Relaxed structures from a DFT study of these cases:
- tetrakis(tert-butoxo)hafnium adsorbed on a full inhibitor layer of acetic acid (bound by AcOH → C2H3O2* + ½ H2; 7.4 per nm²) on bare W(110)
- the reaction Hf(OtBu)4 → C16H35HfO4* + H* (by C-H scission; Hf(OtBu)4 = tetrakis(tert-butoxo)hafnium) at a full inhibitor layer of acetic acid (bound by AcOH → C2H3O2* + ½ H2; 7.4 per nm²) on bare W(110)
- the reaction [C2H3O2]* + Hf(OtBu)4 → OtBu* + [C2H3O2]Hf(OtBu)3* (Hf(OtBu)4 = tetrakis(tert-butoxo)hafnium) at a full inhibitor layer of acetic acid (bound by AcOH → C2H3O2* + ½ H2; 7.4 per nm²) on bare W(110)
- the reaction Hf(OtBu)4 → Hf(OtBu)3* + OtBu* (Hf(OtBu)4 = tetrakis(tert-butoxo)hafnium) at a full inhibitor layer of acetic acid (bound by AcOH → C2H3O2* + ½ H2; 7.4 per nm²) on bare W(110)
- tetrakis(tert-butoxo)hafnium adsorbed on a full inhibitor layer of acetic acid (bound by AcOH → C2H3O2* + ½ H2; 7.4 per nm²), less one molecule per cell, on bare W(110)
- the reaction Hf(OtBu)4 → C16H35HfO4* + H* (by C-H scission; Hf(OtBu)4 = tetrakis(tert-butoxo)hafnium) at a full inhibitor layer of acetic acid (bound by AcOH → C2H3O2* + ½ H2; 7.4 per nm²), less one molecule per cell, on bare W(110)
- the reaction Hf(OtBu)4 → Hf(OtBu)3* + OtBu* (Hf(OtBu)4 = tetrakis(tert-butoxo)hafnium) at a full inhibitor layer of acetic acid (bound by AcOH → C2H3O2* + ½ H2; 7.4 per nm²), less one molecule per cell, on bare W(110)
- the reaction [C2H3O2]* + Hf(OtBu)4 → OtBu* + [C2H3O2]Hf(OtBu)3* (Hf(OtBu)4 = tetrakis(tert-butoxo)hafnium) at a full inhibitor layer of acetic acid (bound by AcOH → C2H3O2* + ½ H2; 7.4 per nm²), less one molecule per cell, on bare W(110)

They can include metastable forms and reference structures, such as a clean host or a free molecule. Learned potentials proposed many of the starting structures, and made any amorphous part.

A slab (C36H66HfO24W84), relaxed in r2SCAN+rVV10 with the first 42 atoms held:
211
Lattice="12.9382 0 0 -5.9863 11.47 0 0 0 32.5" pbc="T T F"
W 3.862 0.273 6
W 11.586 0.819 6
W 6.373 1.365 6
W 1.159 1.912 6
W 8.883 2.458 6
W 3.669 3.004 6
W -1.545 3.55 6
W 6.179 4.096 6
W 0.965 4.643 6
W 8.69 5.189 6
W 3.476 5.735 6
W -1.738 6.281 6
W 5.986 6.827 6
W 0.772 7.374 6
W 8.497 7.92 6
W 3.283 8.466 6
W -1.931 9.012 6
W 5.793 9.558 6
W 0.579 10.104 6
W -4.635 10.651 6
W 3.09 11.197 6
W 0 0 8.235
W 7.724 0.546 8.235
W 2.51 1.092 8.235
W 10.235 1.639 8.235
W 5.021 2.185 8.235
W -0.193 2.731 8.235
W 7.531 3.277 8.235
W 2.317 3.823 8.235
W 10.042 4.37 8.235
W 4.828 4.916 8.235
W -0.386 5.462 8.235
W 7.338 6.008 8.235
W 2.124 6.554 8.235
W -3.09 7.101 8.235
W 4.635 7.647 8.235
W -0.579 8.193 8.235
W 7.145 8.739 8.235
W 1.931 9.285 8.235
W -3.283 9.832 8.235
W 4.441 10.378 8.235
W -0.772 10.924 8.235
W 8.886 2.453 10.446
W 3.673 3.006 10.434
W -1.55 3.553 10.448
W 3.092 11.187 10.443
W 3.856 0.274 10.466
W 11.593 0.805 10.464
W 6.373 1.363 10.47
W 1.151 1.919 10.462
W 6.184 4.085 10.453
W 0.967 4.648 10.453
W 8.686 5.199 10.455
W 3.481 5.738 10.455
W -1.741 6.292 10.469
W 5.986 6.846 10.474
W 0.766 7.373 10.472
W 8.497 7.928 10.495
W 3.287 8.463 10.46
W -1.941 9.015 10.469
W 5.809 9.559 10.488
W 0.574 10.107 10.462
W -4.633 10.641 10.503
W 2.517 1.148 12.629
W 10.223 1.638 12.622
W -0.176 2.756 12.648
W 7.522 3.253 12.646
W 10.056 4.337 12.627
W 4.809 4.9 12.639
W 7.346 5.991 12.639
W 1.954 9.254 12.646
W 12.869 0.053 12.73
W 7.762 0.529 12.657
W 5.023 2.189 12.671
W 2.32 3.864 12.654
W -0.416 5.484 12.66
W 2.097 6.557 12.658
W -3.125 7.098 12.707
W 4.688 7.637 12.691
W -0.619 8.191 12.679
W -3.24 9.851 12.74
W 4.432 10.339 12.677
W -0.721 10.908 12.668
W 7.186 8.733 12.854
H -4.928 10.232 13.595
O 7.64 0.334 14.739
O 2.468 1.04 14.693
O 10.279 1.847 14.703
O 5.246 2.325 14.747
O 0.065 2.945 14.712
O 7.328 3.119 14.723
O 2.123 3.801 14.694
O 10.141 4.054 14.694
O 4.833 5.079 14.695
O -0.467 5.698 14.738
O 7.528 5.787 14.685
O 1.954 9.029 14.713
O 4.499 10.554 14.701
O -0.395 10.942 14.729
O 12.449 0.133 14.821
O -3.348 6.609 14.771
O 2.076 6.806 14.757
O 4.65 7.296 14.778
O -0.712 7.913 14.763
O -2.948 10.369 14.77
C 2.901 0.024 15.32
C 6.279 2.763 15.334
C 10.325 2.96 15.296
C 1.097 3.384 15.304
C 8.619 5.998 15.298
C 4.72 6.164 15.335
C -0.639 6.792 15.349
H 6.983 7.645 15.292
C 2.061 7.934 15.335
C 7.138 8.717 15.255
C 5.407 11.167 15.35
C 0.667 11.274 15.328
H 6.125 9.098 15.381
H -3.01 8.729 15.992
H 8.501 4.335 16.542
H 4.288 0.876 16.589
C 7.835 9.003 16.631
C 3.382 0.281 16.707
C 8.673 5.399 16.669
C 6.283 2.872 16.827
C 10.65 2.979 16.757
C 1.107 3.434 16.787
C 4.658 6.035 16.823
C -0.742 6.75 16.841
C 2.201 8.018 16.821
C -3.657 8.536 16.836
C 0.744 11.015 16.801
C 5.087 11.33 16.801
H 10.074 0.291 16.871
H 11.528 2.365 16.921
H 3.074 8.638 17.038
H 0.149 10.133 17.032
H 2.072 3.795 17.137
H 6.414 3.915 17.098
H -2.076 3.989 17.085
H 0.314 4.098 17.128
H 3.847 5.349 17.077
H -1.536 6.062 17.124
H -3.615 7.483 17.07
O -5.152 10.384 17.073
H 1.781 10.878 17.102
H 2.659 0.892 17.246
H 7.137 2.329 17.236
H 0.914 2.45 17.214
H 5.583 5.584 17.177
H 9.619 5.564 17.166
H -0.96 7.736 17.243
H -2.379 10.836 17.243
H 11.79 0.493 17.314
H 5.353 2.508 17.259
H 7.875 5.787 17.295
H 0.184 6.365 17.267
H 2.316 7.037 17.268
H 4.525 6.99 17.312
H 1.337 8.514 17.254
H 5.06 10.349 17.273
H 6.305 0.373 17.367
H 9.829 2.567 17.35
H 6.884 7.21 17.462
C 6.989 8.263 17.688
H 5.986 8.685 17.74
H -3.269 9.053 17.714
H 7.455 8.319 18.686
H -1.447 9.318 18.93
Hf -5.258 10.854 18.977
H 4.205 8.612 19.139
O 0.927 1.317 19.195
H 1.068 4.054 19.247
H 3.164 2.693 19.261
H 3.481 10.22 19.32
H -3.136 7.535 19.494
C 3.887 9.364 19.863
O -3.791 10.07 19.936
O 6.046 10.386 19.894
H -0.403 3.41 19.995
C -1.441 9.642 19.972
H -1.236 10.714 19.997
C 0.676 3.528 20.115
C 2.854 2.283 20.225
H 3.311 1.298 20.342
C 1.334 2.159 20.273
C -3.114 7.856 20.537
H 3.093 8.933 20.476
H -0.635 9.12 20.491
C -2.79 9.346 20.626
H 6.007 7.85 20.685
C 5.07 9.798 20.725
H 3.224 2.938 21.017
H 0.862 4.141 21
H 8.847 7.659 20.983
H -2.365 7.264 21.066
H 10.236 0.254 21.242
C 5.689 8.589 21.423
H -0.207 1.477 21.62
C 0.882 1.536 21.593
H 1.287 0.527 21.703
C 4.621 10.834 21.752
H 6.563 8.9 21.999
H 4.975 8.117 22.101
C -2.785 9.802 22.082
H -2.548 10.866 22.146
H 1.22 2.133 22.443
H 3.826 10.437 22.387
H 5.46 11.123 22.387
H -3.766 9.637 22.53
H -2.042 9.248 22.659

A slab (C36H66HfO24W84), relaxed in r2SCAN+rVV10 with the first 42 atoms held:
211
Lattice="12.9382 0 0 -5.9863 11.47 0 0 0 32.5" pbc="T T F"
W 3.862 0.273 6
W 11.586 0.819 6
W 6.373 1.365 6
W 1.159 1.912 6
W 8.883 2.458 6
W 3.669 3.004 6
W -1.545 3.55 6
W 6.179 4.096 6
W 0.965 4.643 6
W 8.69 5.189 6
W 3.476 5.735 6
W -1.738 6.281 6
W 5.986 6.827 6
W 0.772 7.374 6
W 8.497 7.92 6
W 3.283 8.466 6
W -1.931 9.012 6
W 5.793 9.558 6
W 0.579 10.104 6
W -4.635 10.651 6
W 3.09 11.197 6
W 0 0 8.235
W 7.724 0.546 8.235
W 2.51 1.092 8.235
W 10.235 1.639 8.235
W 5.021 2.185 8.235
W -0.193 2.731 8.235
W 7.531 3.277 8.235
W 2.317 3.823 8.235
W 10.042 4.37 8.235
W 4.828 4.916 8.235
W -0.386 5.462 8.235
W 7.338 6.008 8.235
W 2.124 6.554 8.235
W -3.09 7.101 8.235
W 4.635 7.647 8.235
W -0.579 8.193 8.235
W 7.145 8.739 8.235
W 1.931 9.285 8.235
W -3.283 9.832 8.235
W 4.441 10.378 8.235
W -0.772 10.924 8.235
W 8.886 2.452 10.445
W 3.673 3.006 10.434
W -1.549 3.553 10.448
W 3.091 11.187 10.443
W 3.856 0.274 10.467
W 11.594 0.806 10.464
W 6.373 1.363 10.469
W 1.152 1.919 10.463
W 6.183 4.086 10.452
W 0.967 4.647 10.453
W 8.685 5.199 10.453
W 3.481 5.738 10.455
W -1.74 6.291 10.469
W 5.986 6.846 10.474
W 0.767 7.373 10.472
W 8.496 7.927 10.495
W 3.287 8.464 10.461
W -1.941 9.014 10.469
W 5.808 9.559 10.487
W 0.573 10.107 10.462
W -4.633 10.64 10.502
W 2.52 1.148 12.631
W 10.222 1.639 12.621
W -0.177 2.756 12.65
W 7.521 3.255 12.645
W 10.053 4.338 12.625
W 4.809 4.901 12.638
W 7.345 5.991 12.638
W 1.954 9.255 12.648
W 12.871 0.052 12.727
W 7.76 0.528 12.657
W 5.022 2.188 12.67
W 2.318 3.864 12.655
W -0.415 5.483 12.663
W 2.097 6.557 12.659
W -3.123 7.097 12.709
W 4.689 7.638 12.692
W -0.617 8.191 12.679
W -3.24 9.848 12.738
W 4.432 10.338 12.675
W -0.723 10.907 12.67
W 7.185 8.733 12.852
H -4.927 10.234 13.595
O 7.638 0.336 14.738
O 2.472 1.03 14.695
O 10.281 1.853 14.702
O 5.246 2.323 14.746
O 0.068 2.936 14.717
O 7.327 3.121 14.721
O 2.124 3.795 14.694
O 10.138 4.059 14.688
O 4.831 5.076 14.694
O -0.469 5.698 14.743
O 7.527 5.788 14.683
O 1.956 9.028 14.716
O 4.5 10.562 14.697
O -0.396 10.941 14.731
O 12.453 0.135 14.817
O -3.35 6.611 14.774
O 2.074 6.805 14.758
O 4.646 7.292 14.781
O -0.714 7.915 14.761
O -2.952 10.357 14.77
C 7.131 8.72 15.249
C 2.898 0.011 15.323
C 6.279 2.762 15.332
C 10.329 2.967 15.292
C 1.108 3.356 15.307
C 8.616 5.999 15.299
C 4.709 6.158 15.335
C -0.643 6.795 15.35
H 6.972 7.648 15.278
C 2.056 7.932 15.337
C 5.407 11.178 15.344
C 0.665 11.276 15.33
H 6.118 9.103 15.368
H -3.025 8.748 16.026
H 8.492 4.329 16.534
H 4.275 0.856 16.609
C 7.812 8.995 16.637
C 3.37 0.257 16.715
C 10.677 3 16.747
C 8.666 5.392 16.667
C 6.283 2.875 16.825
C 1.157 3.356 16.791
C 4.613 6.021 16.821
C -0.759 6.762 16.842
C 2.183 8.012 16.826
C 0.748 11.022 16.803
C 5.082 11.348 16.792
H 10.071 0.315 16.858
H 11.545 2.371 16.903
C -3.683 8.528 16.856
H 3.778 5.355 17.049
H 0.128 10.161 17.048
H 2.174 3.556 17.119
H 6.393 3.923 17.091
H -2.022 4.012 17.051
H -1.583 6.109 17.119
H -3.637 7.47 17.061
H 3.071 8.608 17.052
O -5.179 10.371 17.094
H 1.783 10.856 17.093
H 0.831 2.4 17.199
H 7.148 2.352 17.235
H 0.487 4.129 17.175
H 5.516 5.545 17.198
H 9.61 5.55 17.171
H -0.943 7.757 17.239
H 1.327 8.531 17.248
H -2.39 10.807 17.241
H 11.788 0.505 17.309
H 2.641 0.857 17.259
H 5.36 2.497 17.259
H 7.865 5.778 17.292
H 0.148 6.343 17.277
H 2.27 7.028 17.273
H 4.489 6.976 17.314
H 5.048 10.368 17.263
H 6.345 0.398 17.367
H 9.86 2.615 17.363
H 6.837 7.196 17.431
C 6.943 8.247 17.668
H 5.939 8.672 17.697
H -3.312 9.023 17.754
H 7.382 8.291 18.68
H 3.468 9.968 18.912
Hf -5.324 10.806 19.003
H -1.509 9.291 19.082
O 0.911 1.259 19.228
H -0.765 3.297 19.241
H 1.675 3.866 19.264
H -3.171 7.444 19.477
H 4.822 7.984 19.622
H 9.524 0.007 19.832
C 3.542 10.388 19.916
O 5.929 10.405 19.863
O -3.923 9.939 19.99
H 2.817 2.812 20.112
C -1.57 9.578 20.133
C -0.638 2.795 20.202
C 1.828 3.272 20.164
H -1.409 10.655 20.206
H 11.548 2.006 20.279
C 0.76 2.191 20.297
C -3.214 7.721 20.531
H 2.663 10.078 20.484
C 4.884 8.393 20.632
C 4.826 9.919 20.598
H -0.774 9.066 20.678
C -2.941 9.214 20.701
H 8.731 7.476 20.914
H -0.81 3.521 21
H 1.802 3.942 21.026
H -2.478 7.127 21.078
H 5.826 8.065 21.078
H 4.059 7.987 21.221
C 0.943 1.462 21.626
H 0.219 0.65 21.721
H 1.947 1.039 21.682
H 10.847 0.099 21.996
C 4.902 10.478 22.017
C -3.028 9.602 22.175
H -2.809 10.663 22.302
H 0.804 2.142 22.47
H 5.837 10.174 22.491
H -4.034 9.408 22.553
H 4.071 10.113 22.624
H -2.315 9.028 22.771
